Relaxed structures from a DFT study of NH3 adsorbed on bare α-quartz SiO2(0001), closed by siloxane bridges

They can include metastable forms and reference structures, such as a clean host or a free molecule. Learned potentials proposed many of the starting structures, and made any amorphous part.

A slab (H17NO77Si35), relaxed in r2SCAN+rVV10 with the first 56 atoms held:
130
Lattice="12.8783 0 0 -6.4392 11.153 0 0 0 25" pbc="T T F"
O 4.898 0.035 5
H 0.004 0.703 5.009
O 0.299 1.628 5
H 8.283 2.296 5.009
O 8.578 3.221 5
H 3.683 3.89 5.009
O 3.978 4.815 5
H -0.916 5.483 5.009
O -0.621 6.408 5
H 7.363 7.076 5.009
O 7.658 8.001 5
H 2.764 8.669 5.009
O 3.058 9.595 5
H -1.836 10.263 5.009
H 6.634 0.006 5.192
H 2.035 1.599 5.192
H 10.314 3.192 5.192
H 5.714 4.786 5.192
H 1.115 6.379 5.192
H -3.485 7.972 5.192
H 4.794 9.565 5.192
O 7.541 0.274 5.441
O 2.942 1.867 5.441
O -1.658 3.46 5.441
O 6.621 5.053 5.441
O 2.022 6.647 5.441
O -2.578 8.24 5.441
O 5.701 9.833 5.441
Si 4.106 0.968 6.098
Si -0.493 2.562 6.098
Si 7.786 4.155 6.098
Si 3.187 5.748 6.098
Si -1.413 7.341 6.098
Si 6.866 8.935 6.098
Si 2.267 10.528 6.098
O 9.677 0.513 6.697
O 5.077 2.107 6.697
O 0.478 3.7 6.697
O 8.757 5.293 6.697
O 4.157 6.887 6.697
O -0.442 8.48 6.697
O -5.042 10.073 6.697
O -0.869 1.538 7.291
O 7.41 3.131 7.291
O 2.81 4.724 7.291
O -1.789 6.317 7.291
O 6.49 7.911 7.291
O 1.891 9.504 7.291
O -2.709 11.097 7.291
Si 10.744 0.739 7.89
Si 6.144 2.333 7.89
Si 1.545 3.926 7.89
Si -3.054 5.519 7.89
Si 5.224 7.113 7.89
Si 0.625 8.706 7.89
Si -3.974 10.299 7.89
O 1.037 7.253 8.444
O 6.537 0.879 8.459
O 1.952 2.474 8.452
O 10.232 4.074 8.472
O 5.617 5.658 8.456
O -3.579 8.847 8.459
O 4.702 10.437 8.454
O 10.162 1.578 9.135
O 5.554 3.167 9.135
O 0.952 4.76 9.133
O -3.65 6.357 9.13
O 4.628 7.945 9.133
O 0.033 9.537 9.136
O -4.564 11.133 9.133
Si 1.859 1.482 9.712
Si 10.144 3.076 9.735
Si 5.533 4.668 9.718
Si 0.942 6.264 9.706
Si -3.663 7.854 9.719
Si 4.615 9.445 9.714
Si 0.015 11.038 9.719
O 0.54 1.589 10.649
O -0.376 6.395 10.641
O 7.696 0.239 10.691
O 3.097 1.836 10.691
O 8.803 3.171 10.652
O -1.524 3.425 10.74
O 4.219 4.763 10.668
O 6.771 5.038 10.689
O 2.185 6.613 10.681
O 7.905 7.952 10.674
O -2.423 8.218 10.691
O 3.304 9.556 10.666
O 5.861 9.792 10.684
O -1.298 11.14 10.67
Si 7.823 0.32 12.305
Si 0.486 1.429 12.271
Si 3.212 1.909 12.306
Si 8.765 3.03 12.276
Si 4.17 4.618 12.293
Si 6.893 5.096 12.304
Si -0.417 6.212 12.261
Si 2.303 6.696 12.295
Si 7.86 7.797 12.298
Si -2.294 8.279 12.305
Si 3.263 9.403 12.29
Si 5.99 9.873 12.297
Si -1.344 10.99 12.294
Si -1.386 3.505 12.374
O 8.849 1.481 12.708
O 4.237 3.069 12.721
O -0.312 4.663 12.654
O 7.926 6.247 12.72
O 3.334 7.851 12.705
O -1.27 9.44 12.716
O -5.853 11.029 12.688
O -0.87 2.05 12.836
O 7.409 3.671 12.839
O -1.763 6.858 12.842
O 3.749 0.496 12.857
O 6.368 0.592 12.937
O 1.753 2.186 12.929
O 10.013 3.806 12.933
O 2.827 5.281 12.855
O 5.44 5.376 12.937
O 0.846 6.979 12.916
O -3.746 8.549 12.945
O 6.515 8.459 12.858
O 1.92 10.06 12.859
O 4.538 10.155 12.932
N -1.056 3.634 15.274
H -0.066 3.685 15.484
H -1.407 2.787 15.705
H -1.499 4.412 15.748

A slab (H17NO77Si35), relaxed in r2SCAN+rVV10 with the first 56 atoms held:
130
Lattice="12.8783 0 0 -6.4392 11.153 0 0 0 25" pbc="T T F"
O 4.898 0.035 5
H 0.004 0.703 5.009
O 0.299 1.628 5
H 8.283 2.296 5.009
O 8.578 3.221 5
H 3.683 3.89 5.009
O 3.978 4.815 5
H -0.916 5.483 5.009
O -0.621 6.408 5
H 7.363 7.076 5.009
O 7.658 8.001 5
H 2.764 8.669 5.009
O 3.058 9.595 5
H -1.836 10.263 5.009
H 6.634 0.006 5.192
H 2.035 1.599 5.192
H 10.314 3.192 5.192
H 5.714 4.786 5.192
H 1.115 6.379 5.192
H -3.485 7.972 5.192
H 4.794 9.565 5.192
O 7.541 0.274 5.441
O 2.942 1.867 5.441
O -1.658 3.46 5.441
O 6.621 5.053 5.441
O 2.022 6.647 5.441
O -2.578 8.24 5.441
O 5.701 9.833 5.441
Si 4.106 0.968 6.098
Si -0.493 2.562 6.098
Si 7.786 4.155 6.098
Si 3.187 5.748 6.098
Si -1.413 7.341 6.098
Si 6.866 8.935 6.098
Si 2.267 10.528 6.098
O 9.677 0.513 6.697
O 5.077 2.107 6.697
O 0.478 3.7 6.697
O 8.757 5.293 6.697
O 4.157 6.887 6.697
O -0.442 8.48 6.697
O -5.042 10.073 6.697
O -0.869 1.538 7.291
O 7.41 3.131 7.291
O 2.81 4.724 7.291
O -1.789 6.317 7.291
O 6.49 7.911 7.291
O 1.891 9.504 7.291
O -2.709 11.097 7.291
Si 10.744 0.739 7.89
Si 6.144 2.333 7.89
Si 1.545 3.926 7.89
Si -3.054 5.519 7.89
Si 5.224 7.113 7.89
Si 0.625 8.706 7.89
Si -3.974 10.299 7.89
O 6.544 0.881 8.459
O 1.952 2.475 8.455
O 10.219 4.064 8.454
O 5.627 5.662 8.459
O 1.024 7.253 8.457
O -3.575 8.847 8.46
O 4.705 10.439 8.455
O 10.154 1.573 9.135
O 5.554 3.169 9.134
O 0.953 4.761 9.133
O -3.642 6.354 9.135
O 4.624 7.945 9.13
O 0.038 9.542 9.135
O -4.566 11.136 9.132
Si 1.864 1.484 9.718
Si 10.14 3.074 9.716
Si 5.544 4.668 9.719
Si 0.943 6.261 9.718
Si -3.657 7.854 9.721
Si 4.617 9.444 9.715
Si 0.024 11.042 9.72
O 7.706 0.248 10.691
O 0.551 1.606 10.663
O 3.109 1.832 10.69
O 8.83 3.175 10.671
O -1.495 3.439 10.683
O 4.232 4.775 10.669
O 6.788 5.019 10.691
O -0.368 6.367 10.669
O 2.187 6.614 10.688
O 7.911 7.957 10.672
O -2.412 8.209 10.691
O 3.301 9.554 10.659
O 5.859 9.785 10.687
O -1.287 11.145 10.671
Si 7.832 0.318 12.306
Si 0.513 1.43 12.289
Si 3.232 1.91 12.305
Si 8.789 3.025 12.295
Si -1.363 3.505 12.296
Si 4.189 4.619 12.294
Si 6.914 5.097 12.306
Si -0.409 6.213 12.293
Si 2.315 6.692 12.302
Si 7.867 7.807 12.298
Si -2.286 8.284 12.306
Si 3.268 9.401 12.283
Si 5.998 9.877 12.303
Si -1.332 10.992 12.296
O 8.865 1.474 12.717
O 4.264 3.067 12.707
O -0.333 4.66 12.706
O 7.944 6.254 12.711
O 3.346 7.851 12.703
O -1.255 9.44 12.71
O -5.83 11.026 12.659
O -0.841 2.084 12.842
O 3.762 0.496 12.858
O 6.379 0.596 12.939
O 1.778 2.195 12.933
O 7.444 3.682 12.858
O 10.063 3.779 12.936
O 2.844 5.277 12.856
O 5.46 5.375 12.937
O -1.755 6.867 12.857
O 0.862 6.971 12.934
O 6.519 8.46 12.859
O -3.739 8.561 12.938
O 1.925 10.056 12.856
O 4.538 10.163 12.922
H 11.263 0.8 14.829
N 11.901 0.384 15.496
H 4.983 10.734 15.889
H 12.011 1.051 16.251

A slab (H17NO77Si35), relaxed in r2SCAN+rVV10 with the first 56 atoms held:
130
Lattice="12.8783 0 0 -6.4392 11.153 0 0 0 25" pbc="T T F"
O 4.898 0.035 5
H 0.004 0.703 5.009
O 0.299 1.628 5
H 8.283 2.296 5.009
O 8.578 3.221 5
H 3.683 3.89 5.009
O 3.978 4.815 5
H -0.916 5.483 5.009
O -0.621 6.408 5
H 7.363 7.076 5.009
O 7.658 8.001 5
H 2.764 8.669 5.009
O 3.058 9.595 5
H -1.836 10.263 5.009
H 6.634 0.006 5.192
H 2.035 1.599 5.192
H 10.314 3.192 5.192
H 5.714 4.786 5.192
H 1.115 6.379 5.192
H -3.485 7.972 5.192
H 4.794 9.565 5.192
O 7.541 0.274 5.441
O 2.942 1.867 5.441
O -1.658 3.46 5.441
O 6.621 5.053 5.441
O 2.022 6.647 5.441
O -2.578 8.24 5.441
O 5.701 9.833 5.441
Si 4.106 0.968 6.098
Si -0.493 2.562 6.098
Si 7.786 4.155 6.098
Si 3.187 5.748 6.098
Si -1.413 7.341 6.098
Si 6.866 8.935 6.098
Si 2.267 10.528 6.098
O 9.677 0.513 6.697
O 5.077 2.107 6.697
O 0.478 3.7 6.697
O 8.757 5.293 6.697
O 4.157 6.887 6.697
O -0.442 8.48 6.697
O -5.042 10.073 6.697
O -0.869 1.538 7.291
O 7.41 3.131 7.291
O 2.81 4.724 7.291
O -1.789 6.317 7.291
O 6.49 7.911 7.291
O 1.891 9.504 7.291
O -2.709 11.097 7.291
Si 10.744 0.739 7.89
Si 6.144 2.333 7.89
Si 1.545 3.926 7.89
Si -3.054 5.519 7.89
Si 5.224 7.113 7.89
Si 0.625 8.706 7.89
Si -3.974 10.299 7.89
O 6.544 0.881 8.46
O 1.944 2.473 8.455
O 10.225 4.067 8.459
O 5.63 5.663 8.456
O 1.019 7.25 8.452
O -3.57 8.848 8.459
O 4.706 10.44 8.457
O 10.156 1.575 9.135
O 5.552 3.171 9.132
O 0.956 4.76 9.135
O -3.644 6.355 9.133
O 4.633 7.948 9.133
O 0.038 9.541 9.135
O -4.576 11.131 9.129
Si 1.857 1.477 9.714
Si 10.143 3.075 9.72
Si 5.543 4.671 9.719
Si 0.941 6.261 9.716
Si -3.655 7.854 9.719
Si 4.624 9.448 9.718
Si 0.024 11.041 9.721
O 7.707 0.242 10.691
O 0.543 1.588 10.662
O 3.1 1.817 10.685
O 8.832 3.179 10.672
O -1.492 3.432 10.692
O 4.232 4.793 10.666
O 6.788 5.018 10.691
O -0.368 6.361 10.67
O 2.185 6.629 10.68
O 7.912 7.961 10.67
O -2.411 8.205 10.691
O 3.313 9.555 10.669
O 5.868 9.801 10.688
O -1.287 11.143 10.673
Si 7.833 0.317 12.307
Si 0.511 1.435 12.286
Si 3.241 1.909 12.299
Si 8.787 3.026 12.296
Si -1.366 3.505 12.306
Si 4.192 4.616 12.293
Si 6.911 5.097 12.306
Si -0.408 6.212 12.295
Si 2.317 6.692 12.293
Si 7.869 7.805 12.294
Si -2.284 8.283 12.306
Si 3.272 9.4 12.293
Si 5.996 9.879 12.303
Si -1.33 10.992 12.298
O 8.865 1.474 12.71
O 4.292 3.057 12.656
O -0.333 4.661 12.716
O 7.944 6.254 12.708
O 3.348 7.847 12.706
O -1.253 9.439 12.711
O -5.851 11.037 12.704
O 2.837 5.271 12.839
O 3.76 0.492 12.857
O 6.381 0.594 12.939
O -0.831 2.091 12.858
O 1.783 2.198 12.924
O 7.443 3.683 12.859
O 10.06 3.782 12.939
O 5.458 5.381 12.936
O -1.754 6.867 12.858
O 0.865 6.968 12.934
O 6.525 8.464 12.857
O -3.738 8.561 12.937
O 1.926 10.054 12.857
O 4.543 10.158 12.935
H 2.037 3.782 14.874
N 2.843 3.806 15.488
H 2.923 4.76 15.82
H 2.614 3.239 16.295

A slab (H17NO77Si35), relaxed in r2SCAN+rVV10 with the first 56 atoms held:
130
Lattice="12.8783 0 0 -6.4392 11.153 0 0 0 25" pbc="T T F"
O 4.898 0.035 5
H 0.004 0.703 5.009
O 0.299 1.628 5
H 8.283 2.296 5.009
O 8.578 3.221 5
H 3.683 3.89 5.009
O 3.978 4.815 5
H -0.916 5.483 5.009
O -0.621 6.408 5
H 7.363 7.076 5.009
O 7.658 8.001 5
H 2.764 8.669 5.009
O 3.058 9.595 5
H -1.836 10.263 5.009
H 6.634 0.006 5.192
H 2.035 1.599 5.192
H 10.314 3.192 5.192
H 5.714 4.786 5.192
H 1.115 6.379 5.192
H -3.485 7.972 5.192
H 4.794 9.565 5.192
O 7.541 0.274 5.441
O 2.942 1.867 5.441
O -1.658 3.46 5.441
O 6.621 5.053 5.441
O 2.022 6.647 5.441
O -2.578 8.24 5.441
O 5.701 9.833 5.441
Si 4.106 0.968 6.098
Si -0.493 2.562 6.098
Si 7.786 4.155 6.098
Si 3.187 5.748 6.098
Si -1.413 7.341 6.098
Si 6.866 8.935 6.098
Si 2.267 10.528 6.098
O 9.677 0.513 6.697
O 5.077 2.107 6.697
O 0.478 3.7 6.697
O 8.757 5.293 6.697
O 4.157 6.887 6.697
O -0.442 8.48 6.697
O -5.042 10.073 6.697
O -0.869 1.538 7.291
O 7.41 3.131 7.291
O 2.81 4.724 7.291
O -1.789 6.317 7.291
O 6.49 7.911 7.291
O 1.891 9.504 7.291
O -2.709 11.097 7.291
Si 10.744 0.739 7.89
Si 6.144 2.333 7.89
Si 1.545 3.926 7.89
Si -3.054 5.519 7.89
Si 5.224 7.113 7.89
Si 0.625 8.706 7.89
Si -3.974 10.299 7.89
O 1.957 2.473 8.443
O 6.537 0.878 8.455
O 10.219 4.067 8.459
O 5.62 5.657 8.453
O 1.018 7.251 8.459
O -3.567 8.847 8.452
O 4.714 10.447 8.473
O 10.148 1.577 9.13
O 5.548 3.165 9.133
O 0.952 4.756 9.136
O -3.644 6.353 9.133
O 4.643 7.952 9.136
O 0.035 9.54 9.135
O -4.567 11.133 9.133
Si 1.862 1.484 9.705
Si 10.134 3.074 9.719
Si 5.534 4.666 9.714
Si 0.934 6.258 9.719
Si -3.66 7.855 9.712
Si 4.625 9.45 9.736
Si 0.013 11.041 9.717
O 0.543 1.616 10.639
O 7.899 7.962 10.649
O 7.69 0.259 10.689
O 3.105 1.834 10.68
O 8.824 3.172 10.674
O -1.504 3.438 10.691
O 4.223 4.776 10.665
O 6.78 5.012 10.683
O -0.379 6.36 10.669
O 2.176 6.612 10.691
O -2.422 8.208 10.691
O 3.282 9.545 10.65
O 5.834 9.798 10.743
O -1.301 11.136 10.668
Si 7.812 0.317 12.303
Si 0.503 1.432 12.26
Si 3.222 1.917 12.294
Si 8.779 3.017 12.298
Si -1.375 3.499 12.305
Si 4.183 4.623 12.29
Si 6.909 5.093 12.296
Si -0.424 6.211 12.294
Si 2.303 6.693 12.305
Si 7.844 7.802 12.27
Si -2.308 8.283 12.306
Si 3.244 9.404 12.274
Si -1.35 10.991 12.293
Si 5.972 9.879 12.378
O 8.845 1.467 12.721
O 4.254 3.071 12.705
O -0.351 4.66 12.717
O 7.945 6.249 12.687
O 3.329 7.855 12.707
O -1.284 9.443 12.721
O -5.831 11.037 12.653
O -0.843 2.078 12.842
O 6.488 8.423 12.837
O 1.887 10.044 12.838
O 3.745 0.501 12.854
O 6.358 0.597 12.937
O 1.765 2.201 12.915
O 7.435 3.68 12.858
O 10.052 3.768 12.945
O 2.84 5.281 12.86
O 5.457 5.375 12.932
O -1.77 6.869 12.857
O 0.848 6.966 12.937
O -3.767 8.56 12.928
O 4.491 10.181 12.932
N 6.274 10.027 15.252
H -5.622 9.996 15.497
H 5.83 9.235 15.702
H 5.888 10.862 15.677
